Relaxed structures from a DFT study of N on O's site in amorphous In-Ga oxide (In:Ga = 1:5)

They can include metastable forms and reference structures, such as a clean host or a free molecule. Learned potentials proposed many of the starting structures, and made any amorphous part.

A periodic cell (Ga60In12NO107, charge +1), relaxed in r2SCAN:
180
Lattice="12.9408 0 0 0 12.9408 0 0 0 12.9408" pbc="T T T"
Ga 6.083 5.332 0.151
O 9.543 12.297 0.183
O 6.003 8.623 0.309
Ga 10.016 1.196 0.427
O 8.274 1.808 0.435
O 5.762 1.997 0.414
O 2.87 2.224 0.379
Ga 5.085 10.351 0.424
Ga 7.823 8.345 0.457
O 10.389 6.9 0.744
O 8.642 9.941 0.678
O 7.506 4.333 0.801
In 2.721 0.219 0.854
O 6.538 11.582 0.924
O 0.081 6.071 0.997
O 0.981 8.461 1.034
O 0.151 3.298 1.058
Ga 5.629 0.248 1.154
O 11.625 0.578 1.248
Ga 9.392 4.271 1.233
O 11.647 10.742 1.427
O 1.298 11.815 1.372
O 10.433 2.783 1.468
Ga 1.925 3.373 1.485
O 2.768 5.028 1.549
Ga 1.918 6.788 1.453
Ga 7.035 2.626 1.751
O 5.38 6.016 1.755
In 2.174 9.969 1.77
N 10.357 5.875 1.874
O 7.954 7.196 1.899
Ga 12.081 2.177 2.179
O 4.349 10.505 2.184
Ga 12.654 12.328 2.228
In 9.773 10.408 2.295
O 4.199 0.23 2.391
O 6.859 0.909 2.575
O 3.067 8.063 2.646
Ga 4.248 4.844 2.688
O 0.652 1.119 2.759
Ga 12.208 5.988 2.765
O 5.236 3.285 2.946
Ga 6.441 7.001 2.904
O 8.341 3.311 3.006
Ga 9.529 7.21 3.089
O 1.15 6.505 3.319
O 2.005 3.26 3.353
Ga 4.341 9.146 3.513
O 9.611 12.074 3.483
O 11.427 7.557 3.562
O 9.123 8.993 3.659
O 1.269 9.758 3.739
Ga 4.873 11.999 3.71
Ga 7.855 12.771 3.659
O 6.035 8.537 3.789
O 11.244 2.189 3.973
O 6.686 11.412 3.969
O 12.347 11.884 4.025
O 12.549 4.656 4.116
Ga 9.448 2.338 4.219
Ga 1.57 1.629 4.305
Ga 1.583 4.868 4.299
O 3.451 5.317 4.294
Ga 1.796 8.035 4.27
O 6.084 5.904 4.392
O 8.812 6.173 4.448
Ga 4.787 2.283 4.464
In 7.466 4.427 4.585
O 4.075 10.614 4.649
Ga 0.955 11.235 4.84
O 1.998 12.819 4.929
O 4.861 0.484 4.978
O 8.456 0.984 5.025
In 7.478 9.686 4.97
Ga 10.753 11.565 5.033
O 3.442 8.249 5.243
Ga 11.834 8.312 5.188
Ga 12.083 3.244 5.263
O 3.169 2.247 5.486
O 6.181 2.997 5.506
O 9.177 3.656 5.476
In 4.502 6.495 5.6
O 0.539 7.601 5.748
O 0.668 2.369 5.768
O 11.691 10.077 5.782
O 9.03 10.895 5.901
Ga 9.059 6.845 6.112
Ga 3.328 0.345 6.184
O 1.538 4.905 6.214
Ga 3.598 10.025 6.325
O 1.695 10.525 6.34
O 7.667 7.99 6.38
O 10.672 12.881 6.408
O 10.587 7.783 6.462
Ga 8.737 12.622 6.551
Ga 6.812 1.805 6.733
O 6.906 12.888 6.692
O 6.069 9.96 6.848
O 11.332 3.339 6.932
Ga 2.053 3.125 6.987
Ga 0.666 6.27 7.101
O 3.994 11.782 7.106
Ga 9.526 3.721 7.305
O 9.151 5.587 7.467
Ga 5.759 11.698 7.506
O 4.478 6.492 7.616
In 10.649 9.533 7.679
O 8.122 2.649 7.811
O 2.636 1.111 7.871
O 3.7 3.54 7.901
Ga 7.144 8.855 7.92
O 3.16 9.123 7.914
Ga 1.487 9.927 8.029
O 5.778 1.852 8.275
O 12.101 6.011 8.265
Ga 10.858 12.815 8.263
O 12.841 9.175 8.542
O 8.987 12.774 8.466
O 0.971 3.356 8.569
O 1.608 6.878 8.579
O 8.621 9.783 8.593
Ga 12.092 3.08 8.653
Ga 4.551 4.93 8.66
Ga 10.309 6.083 8.832
Ga 3.349 7.475 8.859
O 11.158 11.149 8.937
O 11.766 1.222 9.043
Ga 4.101 1.901 8.999
O 6.367 4.71 9.11
O 10.471 3.917 9.213
O 6.314 11.571 9.227
Ga 6.94 2.909 9.346
O 1.431 11.316 9.291
Ga 2.209 0.012 9.425
O 6.642 7.802 9.366
O 10.518 8.025 9.405
Ga 8.132 11.468 9.443
In 12.834 7.401 9.715
O 4.01 0.111 9.851
O 3.805 5.896 10.016
Ga 7.203 6.11 10.004
O 9.019 5.838 10.207
In 12.675 10.557 10.306
Ga 1.482 3.034 10.398
O 3.663 8.474 10.422
O 3.326 2.779 10.48
O 1.197 1.077 10.582
O 8.214 2.808 10.692
Ga 9.603 9.112 10.691
O 5.77 2.292 10.817
O 12.498 3.105 10.813
Ga 12.254 1.077 10.9
Ga 9.977 3.211 10.888
Ga 5.323 12.21 10.882
O 8.682 10.696 11.013
In 5.601 8.431 11.146
O 0.734 8.745 11.19
O 11.787 6.505 11.384
O 7.095 12.833 11.435
O 5.621 10.488 11.525
O 12.208 12.207 11.527
O 10.582 1.601 11.619
O 1.582 4.547 11.561
Ga 3.183 5.441 11.692
O 6.46 6.432 11.672
Ga 9.899 6.308 11.839
O 8.81 7.87 11.843
O 11.166 9.643 11.761
Ga 7.204 1.702 11.878
Ga 2.488 8.624 11.854
Ga 4.371 2.616 12.092
O 10.198 4.49 12.31
In 12.561 4.602 12.42
O 4.58 4.451 12.452
O 2.755 6.958 12.648
Ga 7.921 11.494 12.598
O 4.401 12.698 12.619
Ga 11.074 11.356 12.704
In 12.26 8.02 12.929
O 3.219 9.941 12.86

A periodic cell (Ga60In12NO107, charge +1), relaxed in HSE06:
180
Lattice="12.9408 0 0 0 12.9408 0 0 0 12.9408" pbc="T T T"
O 9.567 12.299 0.121
Ga 6.092 5.331 0.151
O 6.014 8.645 0.274
Ga 10.025 1.195 0.411
O 8.281 1.793 0.418
O 5.763 1.97 0.424
O 2.884 2.201 0.406
Ga 5.058 10.385 0.383
Ga 7.819 8.359 0.465
O 10.414 6.878 0.745
O 8.683 9.935 0.664
O 7.516 4.322 0.791
In 2.771 0.197 0.88
O 6.569 11.554 0.899
O 0.081 6.052 1.002
O 0.157 3.285 1.062
O 0.953 8.448 1.066
Ga 5.668 0.216 1.164
Ga 9.401 4.281 1.222
O 11.618 0.579 1.26
O 11.659 10.766 1.448
O 1.322 11.842 1.42
O 10.422 2.784 1.458
Ga 1.927 3.358 1.498
Ga 1.913 6.784 1.458
O 2.761 5.019 1.565
Ga 7.065 2.601 1.734
In 2.159 9.965 1.745
O 5.392 5.998 1.763
N 10.36 5.888 1.859
O 7.945 7.2 1.898
O 4.323 10.498 2.143
Ga 12.063 2.183 2.183
In 9.795 10.382 2.292
Ga 12.658 12.346 2.255
O 4.241 0.219 2.403
O 6.901 0.888 2.554
O 3.06 8.063 2.641
Ga 4.243 4.843 2.696
O 0.607 1.132 2.806
Ga 12.203 5.991 2.769
Ga 6.437 7.002 2.907
O 5.216 3.288 2.981
O 8.322 3.313 3.015
Ga 9.519 7.193 3.093
O 1.147 6.511 3.323
O 2.001 3.257 3.365
O 9.625 12.053 3.449
Ga 4.336 9.166 3.475
O 11.41 7.54 3.584
O 9.113 8.982 3.639
Ga 7.882 12.749 3.649
O 1.294 9.773 3.732
Ga 4.879 12.024 3.746
O 6.022 8.546 3.767
O 11.217 2.234 3.971
O 6.678 11.423 3.969
O 12.35 11.861 4.044
O 12.553 4.664 4.114
Ga 9.426 2.353 4.231
Ga 1.549 1.642 4.329
Ga 1.581 4.875 4.297
O 3.448 5.326 4.3
Ga 1.794 8.047 4.259
O 6.083 5.92 4.405
Ga 4.766 2.308 4.501
O 8.803 6.16 4.45
In 7.437 4.42 4.58
O 4.069 10.618 4.629
Ga 0.979 11.245 4.829
In 7.469 9.688 4.946
O 1.992 12.838 4.945
O 4.837 0.508 5
O 8.473 0.967 5.004
Ga 10.739 11.555 5.033
O 3.436 8.256 5.235
Ga 11.809 8.298 5.207
Ga 12.074 3.262 5.262
O 3.15 2.263 5.516
O 6.17 3.006 5.533
O 9.127 3.654 5.493
In 4.494 6.515 5.588
O 0.527 7.609 5.743
O 0.653 2.391 5.781
O 11.631 10.054 5.799
O 8.984 10.938 5.826
Ga 9.042 6.843 6.108
Ga 3.315 0.352 6.205
O 1.524 4.92 6.214
O 7.651 7.989 6.349
Ga 3.595 10.025 6.31
O 1.691 10.528 6.337
O 10.669 12.862 6.408
O 10.57 7.767 6.486
Ga 8.728 12.634 6.537
O 6.899 12.921 6.705
Ga 6.793 1.829 6.773
O 6.058 9.96 6.827
O 11.313 3.354 6.925
Ga 2.046 3.157 6.988
Ga 0.661 6.29 7.097
O 4 11.776 7.092
Ga 9.511 3.733 7.313
O 9.148 5.598 7.475
Ga 5.765 11.695 7.487
O 4.468 6.485 7.601
In 10.658 9.518 7.707
O 8.112 2.665 7.833
O 2.653 1.092 7.897
O 3.68 3.546 7.924
Ga 7.141 8.856 7.888
O 3.156 9.12 7.902
Ga 1.493 9.933 8.027
O 5.768 1.888 8.309
O 12.096 6.046 8.271
Ga 10.856 12.801 8.256
O 8.615 9.812 8.483
O 8.992 12.759 8.451
Ga 12.082 3.062 8.638
O 0.957 3.347 8.566
O 1.602 6.888 8.573
O 12.851 9.18 8.555
Ga 4.556 4.934 8.655
Ga 10.309 6.107 8.825
Ga 3.347 7.469 8.844
O 11.17 11.145 8.944
O 11.758 1.214 9.036
Ga 4.088 1.908 9.015
O 6.369 4.729 9.118
O 10.477 3.911 9.211
O 6.327 11.573 9.205
O 1.442 11.309 9.298
Ga 2.223 0.001 9.441
Ga 6.939 2.934 9.37
O 6.667 7.815 9.357
O 10.509 8.056 9.432
Ga 8.143 11.43 9.397
In 12.845 7.408 9.717
O 4.016 0.118 9.886
O 3.785 5.881 10.003
Ga 7.218 6.125 10.003
O 9.035 5.852 10.204
In 12.688 10.56 10.306
Ga 1.479 3.029 10.391
O 3.683 8.443 10.413
O 3.323 2.768 10.503
O 1.196 1.076 10.564
O 8.225 2.797 10.694
O 5.78 2.327 10.847
O 12.506 3.1 10.818
Ga 9.649 9.105 10.774
Ga 12.262 1.076 10.887
Ga 9.986 3.207 10.881
Ga 5.34 12.194 10.865
O 8.655 10.65 10.978
In 5.617 8.432 11.129
O 0.74 8.738 11.186
O 11.802 6.509 11.383
O 7.089 12.825 11.434
O 5.587 10.473 11.486
O 12.237 12.205 11.525
O 10.6 1.607 11.614
O 1.583 4.535 11.56
Ga 3.177 5.438 11.684
O 6.46 6.426 11.664
Ga 9.919 6.299 11.84
Ga 2.499 8.608 11.828
O 11.2 9.649 11.795
Ga 7.208 1.69 11.871
O 8.827 7.851 11.871
Ga 4.377 2.633 12.111
O 10.212 4.488 12.301
In 12.578 4.585 12.424
O 4.575 4.464 12.462
O 2.726 6.949 12.64
Ga 7.948 11.487 12.579
Ga 11.12 11.376 12.726
O 4.419 12.602 12.665
O 3.186 9.93 12.837
In 12.281 7.99 12.921

A periodic cell (Ga60In12NO107, net moment 1 μB), relaxed in r2SCAN:
180
Lattice="12.9408 0 0 0 12.9408 0 0 0 12.9408" pbc="T T T"
O 9.575 12.29 0.077
Ga 6.152 5.351 0.193
In 12.199 8.202 0.173
O 6.025 8.593 0.243
Ga 10.017 1.166 0.371
O 8.264 1.732 0.434
O 5.775 2.014 0.432
O 2.865 2.242 0.4
Ga 7.851 8.326 0.45
Ga 5.123 10.292 0.431
O 8.53 9.986 0.673
In 2.727 0.218 0.801
O 7.537 4.269 0.804
O 1.123 8.486 0.949
O 6.49 11.603 0.864
Ga 5.613 0.256 1.136
O 0.173 3.351 1.11
O 0.003 6.137 1.096
O 11.672 0.561 1.175
Ga 9.383 4.222 1.245
O 10.452 2.738 1.345
O 10.59 8.208 1.432
O 11.797 10.82 1.389
Ga 1.954 3.38 1.531
Ga 1.928 6.79 1.519
O 1.38 11.828 1.474
O 2.799 5.033 1.615
Ga 7.052 2.576 1.761
O 8.024 7.112 1.793
In 2.251 9.973 1.85
O 5.538 5.97 1.864
Ga 12.071 2.177 2.138
N 10.401 5.503 2.207
In 9.958 10.119 2.172
O 4.444 10.422 2.222
Ga 12.687 12.34 2.254
O 4.191 0.158 2.356
O 6.871 0.844 2.562
Ga 4.321 4.853 2.727
O 3.084 8.031 2.699
O 0.603 1.126 2.787
Ga 12.22 5.883 2.901
Ga 9.704 7.228 2.855
O 5.268 3.249 2.969
O 8.35 3.228 3.015
Ga 6.719 6.855 3.08
O 2.077 3.198 3.38
O 1.165 6.487 3.392
O 9.648 11.853 3.378
Ga 4.418 9.04 3.544
Ga 7.936 12.651 3.533
O 9.171 8.909 3.712
Ga 4.884 11.918 3.681
O 6.117 8.438 3.781
O 1.254 9.703 3.755
O 11.233 2.185 3.934
O 11.381 7.246 3.932
O 6.71 11.368 3.953
O 12.378 11.84 4.053
Ga 9.448 2.285 4.239
O 12.675 4.537 4.167
O 8.546 6.25 4.226
Ga 1.573 1.6 4.311
O 3.466 5.263 4.325
Ga 1.808 8.013 4.347
Ga 4.789 2.208 4.447
Ga 1.637 4.813 4.353
O 6.031 5.784 4.506
In 7.432 4.314 4.6
O 4.089 10.538 4.649
Ga 0.999 11.196 4.846
O 4.837 0.41 4.937
O 8.529 0.844 4.93
In 7.545 9.652 4.85
O 2.004 12.793 4.911
Ga 10.751 11.497 4.963
Ga 12.105 3.162 5.268
O 3.47 8.189 5.29
Ga 11.818 8.196 5.402
O 3.196 2.212 5.509
O 6.176 2.888 5.513
O 9.16 3.603 5.491
In 4.467 6.414 5.68
O 0.684 2.3 5.806
O 11.611 9.991 5.809
Ga 8.908 6.858 5.901
O 0.571 7.571 5.881
O 9.038 10.858 5.901
Ga 3.319 0.334 6.171
O 1.591 4.869 6.28
O 7.574 8.03 6.333
O 1.741 10.462 6.324
Ga 3.714 9.967 6.376
O 10.681 12.817 6.381
Ga 8.74 12.605 6.512
O 10.411 7.744 6.65
O 6.903 12.866 6.673
Ga 6.788 1.775 6.798
O 11.34 3.365 6.905
O 5.814 9.932 6.875
Ga 2.061 3.064 7.041
O 3.943 11.805 7.123
Ga 0.708 6.211 7.197
Ga 9.527 3.751 7.349
O 9.108 5.609 7.281
Ga 5.711 11.723 7.5
In 10.374 9.724 7.599
O 4.442 6.49 7.688
O 8.094 2.668 7.822
O 2.602 1.163 7.864
O 3.708 3.54 7.942
Ga 6.985 8.869 7.87
O 3.157 9.098 7.965
Ga 1.505 9.939 8.03
Ga 10.855 12.843 8.246
O 5.768 1.825 8.321
O 12.056 6.103 8.296
Ga 10.251 6.583 8.41
O 8.396 9.925 8.41
O 8.977 12.797 8.439
Ga 12.074 3.071 8.627
O 0.945 3.406 8.603
O 12.893 9.17 8.586
Ga 4.527 4.931 8.727
O 1.612 6.781 8.706
Ga 3.32 7.48 8.948
O 11.118 11.172 8.918
O 11.849 1.202 9.006
Ga 4.093 1.921 9.056
O 6.359 4.71 9.105
O 10.416 3.741 9.169
O 1.396 11.379 9.236
O 6.247 11.649 9.22
O 6.579 7.813 9.346
Ga 2.166 0.062 9.405
Ga 6.934 2.919 9.367
O 10.457 8.261 9.386
Ga 8.061 11.514 9.432
O 3.962 0.141 9.838
In 12.854 7.434 9.796
O 9.054 5.984 9.884
Ga 7.198 6.129 9.951
O 3.869 5.919 10.105
In 12.662 10.57 10.26
Ga 1.467 3.104 10.437
O 3.323 2.855 10.517
O 3.581 8.475 10.516
O 1.221 1.153 10.591
O 8.178 2.877 10.746
O 5.749 2.284 10.824
Ga 9.677 9.171 10.85
Ga 12.283 1.121 10.885
Ga 9.976 3.183 10.866
O 12.486 3.151 10.886
Ga 5.288 12.235 10.876
O 8.57 10.625 10.961
In 5.551 8.435 11.128
O 0.709 8.791 11.248
O 7.114 12.829 11.39
Ga 9.913 6.261 11.495
O 11.762 6.624 11.5
O 5.556 10.503 11.504
O 12.309 12.265 11.483
O 10.563 1.569 11.554
O 1.577 4.616 11.604
O 6.572 6.415 11.673
Ga 3.218 5.449 11.766
O 11.198 9.791 11.768
Ga 7.192 1.695 11.881
O 8.987 7.801 11.934
Ga 2.421 8.63 12.005
Ga 4.375 2.62 12.125
O 10.153 4.575 12.258
O 4.626 4.463 12.511
In 12.563 4.676 12.489
O 4.397 12.872 12.531
Ga 7.926 11.491 12.581
O 2.82 6.951 12.735
Ga 11.202 11.498 12.723
O 3.247 9.992 12.91

A periodic cell (Ga60In12NO107, net moment 1 μB), relaxed in HSE06:
180
Lattice="12.9408 0 0 0 12.9408 0 0 0 12.9408" pbc="T T T"
O 9.589 12.294 0.056
Ga 6.161 5.349 0.202
In 12.212 8.186 0.16
O 6.043 8.603 0.211
Ga 10.032 1.167 0.36
O 8.278 1.73 0.414
O 5.784 2.004 0.447
O 2.877 2.233 0.43
Ga 7.861 8.331 0.441
Ga 5.119 10.287 0.419
O 8.557 9.984 0.659
In 2.762 0.213 0.827
O 7.553 4.263 0.795
O 6.5 11.58 0.845
O 1.114 8.479 0.965
Ga 5.639 0.237 1.136
O 0.177 3.352 1.122
O 0.004 6.127 1.092
O 11.67 0.572 1.187
Ga 9.399 4.234 1.203
O 10.444 2.743 1.339
O 10.621 8.21 1.431
O 11.8 10.842 1.379
Ga 1.954 3.374 1.55
Ga 1.925 6.789 1.523
O 1.404 11.845 1.5
O 2.797 5.028 1.633
Ga 7.094 2.552 1.742
O 8.026 7.125 1.787
In 2.249 9.968 1.839
O 5.565 5.946 1.889
Ga 12.059 2.185 2.143
N 10.402 5.505 2.193
In 9.98 10.111 2.154
O 4.438 10.411 2.21
Ga 12.693 12.349 2.256
O 4.227 0.14 2.359
O 6.913 0.819 2.534
Ga 4.318 4.853 2.74
O 3.086 8.031 2.7
O 0.575 1.135 2.816
Ga 9.707 7.231 2.841
Ga 12.221 5.888 2.898
O 8.325 3.22 3.031
O 5.25 3.254 3.011
Ga 6.742 6.85 3.1
O 2.069 3.196 3.397
O 1.165 6.493 3.391
O 9.652 11.821 3.377
Ga 4.424 9.042 3.531
Ga 7.954 12.638 3.532
O 9.177 8.912 3.684
Ga 4.893 11.919 3.699
O 6.123 8.438 3.771
O 1.283 9.713 3.752
O 11.211 2.221 3.936
O 11.371 7.236 3.931
O 6.716 11.37 3.962
O 12.386 11.82 4.05
O 12.675 4.548 4.164
O 8.526 6.257 4.214
Ga 1.553 1.606 4.33
Ga 9.43 2.298 4.253
O 3.462 5.273 4.334
Ga 1.815 8.019 4.338
Ga 1.635 4.82 4.356
Ga 4.77 2.218 4.479
O 6.038 5.798 4.543
In 7.389 4.292 4.591
O 4.104 10.53 4.648
In 7.566 9.647 4.814
Ga 1.013 11.198 4.842
O 4.814 0.417 4.943
O 8.546 0.828 4.921
O 1.991 12.805 4.927
Ga 10.754 11.491 4.958
Ga 12.1 3.179 5.263
O 3.47 8.189 5.288
Ga 11.803 8.187 5.4
O 3.179 2.215 5.532
O 6.163 2.88 5.54
O 9.11 3.607 5.501
In 4.459 6.424 5.679
O 0.669 2.313 5.815
O 11.581 9.975 5.805
Ga 8.886 6.853 5.893
O 0.56 7.573 5.868
O 9.021 10.857 5.893
Ga 3.306 0.336 6.183
O 1.574 4.872 6.283
O 7.575 8.053 6.318
O 1.743 10.464 6.325
Ga 3.72 9.967 6.378
O 10.676 12.8 6.373
Ga 8.732 12.6 6.502
O 10.39 7.745 6.64
O 6.899 12.883 6.689
Ga 6.779 1.786 6.835
O 11.316 3.37 6.891
O 5.786 9.931 6.907
Ga 2.055 3.072 7.048
O 3.945 11.809 7.119
Ga 0.704 6.226 7.19
Ga 9.51 3.764 7.35
O 9.107 5.62 7.279
Ga 5.707 11.725 7.505
In 10.338 9.729 7.579
O 4.433 6.481 7.681
O 8.086 2.681 7.842
O 2.607 1.158 7.88
Ga 6.974 8.869 7.86
O 3.689 3.542 7.967
O 3.153 9.091 7.962
Ga 1.516 9.947 8.033
Ga 10.857 12.827 8.232
O 12.054 6.135 8.288
O 5.76 1.853 8.351
Ga 10.252 6.605 8.396
O 8.378 9.929 8.397
O 8.984 12.779 8.426
Ga 12.063 3.053 8.599
O 0.928 3.392 8.604
O 12.921 9.168 8.609
Ga 4.529 4.933 8.726
O 1.609 6.78 8.7
Ga 3.316 7.473 8.941
O 11.132 11.155 8.884
O 11.832 1.196 8.997
Ga 4.08 1.924 9.072
O 6.357 4.724 9.117
O 10.425 3.737 9.164
O 1.399 11.378 9.242
O 6.252 11.677 9.221
O 6.583 7.818 9.346
Ga 2.17 0.058 9.413
Ga 6.93 2.94 9.387
O 10.44 8.277 9.37
Ga 8.058 11.509 9.423
In 12.868 7.435 9.794
O 3.96 0.145 9.857
O 9.058 5.997 9.876
Ga 7.204 6.14 9.959
O 3.853 5.906 10.099
In 12.66 10.566 10.247
Ga 1.46 3.097 10.436
O 3.316 2.84 10.541
O 3.589 8.449 10.516
O 1.211 1.151 10.576
O 8.189 2.865 10.742
Ga 9.684 9.174 10.849
Ga 12.282 1.12 10.871
O 5.755 2.312 10.851
O 12.491 3.146 10.906
Ga 9.984 3.181 10.857
O 8.572 10.624 10.949
Ga 5.288 12.235 10.883
In 5.554 8.444 11.114
O 0.711 8.78 11.255
O 7.106 12.829 11.403
O 10.573 1.575 11.549
Ga 9.93 6.266 11.476
O 11.774 6.626 11.49
O 5.526 10.499 11.487
O 12.302 12.26 11.461
O 1.58 4.608 11.602
O 6.573 6.409 11.677
Ga 3.216 5.446 11.762
O 11.209 9.791 11.756
Ga 7.196 1.692 11.876
O 9.003 7.8 11.929
Ga 2.425 8.617 11.997
Ga 4.38 2.632 12.147
O 10.16 4.582 12.241
O 4.624 4.473 12.525
In 12.585 4.665 12.491
Ga 7.942 11.491 12.576
O 4.406 12.85 12.551
O 2.801 6.94 12.734
Ga 11.21 11.494 12.708
O 3.241 9.972 12.909

A periodic cell (Ga60In12NO107, charge -1), relaxed in r2SCAN:
180
Lattice="12.9408 0 0 0 12.9408 0 0 0 12.9408" pbc="T T T"
O 9.592 12.28 0.065
Ga 6.184 5.333 0.218
In 12.209 8.161 0.196
O 6.024 8.597 0.24
Ga 10.025 1.164 0.354
O 8.25 1.658 0.424
O 5.784 2.024 0.435
O 2.86 2.248 0.4
Ga 5.13 10.291 0.43
Ga 7.853 8.332 0.456
O 8.508 10 0.688
In 2.73 0.22 0.78
O 7.584 4.249 0.804
O 6.481 11.619 0.844
O 1.156 8.519 0.902
Ga 5.614 0.27 1.139
O 11.691 0.579 1.149
O 0.165 3.365 1.125
O 0.098 6.157 1.061
O 10.418 2.72 1.353
Ga 9.434 4.283 1.351
O 10.598 8.298 1.418
O 11.807 10.856 1.406
Ga 1.952 3.391 1.535
Ga 1.936 6.786 1.514
O 1.393 11.845 1.494
O 2.823 5.029 1.615
Ga 7.101 2.561 1.736
O 8.018 7.117 1.785
O 5.575 5.95 1.891
In 2.262 9.985 1.857
Ga 12.048 2.191 2.138
N 10.448 5.544 2.132
In 9.957 10.14 2.18
O 4.463 10.413 2.229
O 4.187 0.143 2.343
Ga 12.688 12.363 2.255
O 6.863 0.841 2.571
Ga 4.332 4.855 2.746
O 3.084 8.038 2.695
O 0.581 1.14 2.8
Ga 9.75 7.183 2.773
Ga 12.157 5.834 2.853
O 5.249 3.242 2.978
O 8.322 3.196 3.046
Ga 6.762 6.843 3.122
O 2.079 3.198 3.381
O 1.162 6.489 3.386
O 9.644 11.871 3.387
Ga 7.929 12.661 3.549
Ga 4.423 9.026 3.551
O 9.18 8.888 3.698
Ga 4.884 11.907 3.674
O 6.12 8.428 3.795
O 1.253 9.705 3.75
O 11.226 2.173 3.945
O 11.404 7.263 3.908
O 6.712 11.364 3.959
O 12.376 11.85 4.058
O 12.682 4.531 4.165
O 8.48 6.264 4.227
Ga 1.568 1.608 4.312
Ga 9.444 2.289 4.255
Ga 1.622 4.828 4.343
O 3.45 5.265 4.331
Ga 1.795 8.005 4.34
Ga 4.785 2.207 4.447
O 5.994 5.765 4.525
In 7.418 4.311 4.606
O 4.087 10.531 4.649
In 7.572 9.639 4.825
Ga 0.996 11.198 4.84
O 4.83 0.405 4.928
O 2 12.797 4.906
O 8.519 0.847 4.955
Ga 10.753 11.501 4.969
Ga 12.108 3.165 5.261
O 3.459 8.185 5.291
Ga 11.809 8.198 5.381
O 3.196 2.211 5.516
O 6.168 2.88 5.522
O 9.152 3.61 5.5
In 4.441 6.404 5.697
O 0.683 2.298 5.813
O 11.61 9.993 5.812
Ga 8.902 6.861 5.889
O 0.566 7.583 5.888
O 9.04 10.858 5.896
Ga 3.315 0.334 6.166
O 1.587 4.877 6.284
O 7.578 8.044 6.338
O 1.737 10.466 6.318
Ga 3.708 9.958 6.378
O 10.676 12.816 6.39
Ga 8.735 12.596 6.522
O 10.406 7.743 6.64
O 6.895 12.853 6.681
Ga 6.79 1.766 6.798
O 11.343 3.365 6.898
O 5.778 9.916 6.899
Ga 2.06 3.072 7.04
O 3.933 11.806 7.119
Ga 0.697 6.218 7.195
Ga 9.528 3.754 7.349
O 9.101 5.615 7.281
Ga 5.698 11.712 7.502
In 10.368 9.718 7.6
O 4.436 6.495 7.706
O 8.09 2.668 7.821
O 2.601 1.166 7.863
O 3.709 3.547 7.947
Ga 6.978 8.871 7.874
O 3.134 9.09 7.965
Ga 1.484 9.931 8.017
O 5.763 1.824 8.319
O 12.046 6.106 8.298
Ga 10.852 12.84 8.254
Ga 10.241 6.586 8.415
O 8.381 9.946 8.394
O 8.972 12.799 8.448
Ga 12.08 3.061 8.617
O 0.949 3.405 8.606
O 12.875 9.164 8.576
Ga 4.523 4.935 8.744
O 1.605 6.774 8.709
O 11.114 11.169 8.921
O 11.866 1.191 8.998
Ga 3.307 7.482 8.964
Ga 4.088 1.92 9.056
O 6.356 4.711 9.117
O 10.417 3.721 9.151
O 1.384 11.379 9.218
O 6.238 11.644 9.219
Ga 2.162 0.058 9.396
Ga 6.93 2.917 9.363
O 6.586 7.811 9.356
O 10.436 8.27 9.376
Ga 8.051 11.517 9.446
O 3.96 0.133 9.825
In 12.852 7.432 9.799
O 9.061 5.984 9.897
Ga 7.207 6.128 9.966
O 3.86 5.92 10.121
In 12.663 10.563 10.259
Ga 1.468 3.11 10.45
O 3.325 2.857 10.52
O 3.576 8.483 10.524
O 1.234 1.145 10.593
O 8.179 2.859 10.734
O 5.747 2.273 10.82
Ga 12.294 1.12 10.884
O 12.5 3.134 10.888
Ga 9.979 3.175 10.854
Ga 9.686 9.162 10.865
Ga 5.285 12.232 10.87
O 8.566 10.607 10.962
In 5.544 8.425 11.134
O 0.726 8.797 11.222
O 7.127 12.815 11.361
O 10.56 1.551 11.53
Ga 9.913 6.241 11.53
O 11.758 6.648 11.5
O 5.548 10.502 11.498
O 12.326 12.262 11.481
O 1.576 4.618 11.622
O 6.577 6.403 11.687
Ga 3.224 5.447 11.791
O 11.21 9.792 11.765
Ga 7.195 1.679 11.865
O 8.988 7.795 11.942
Ga 2.416 8.64 12.03
Ga 4.38 2.616 12.131
O 10.208 4.534 12.191
O 4.647 4.458 12.513
In 12.53 4.684 12.509
O 4.403 12.916 12.508
Ga 7.935 11.494 12.58
O 2.868 6.965 12.749
Ga 11.223 11.491 12.725
O 3.254 10.023 12.91
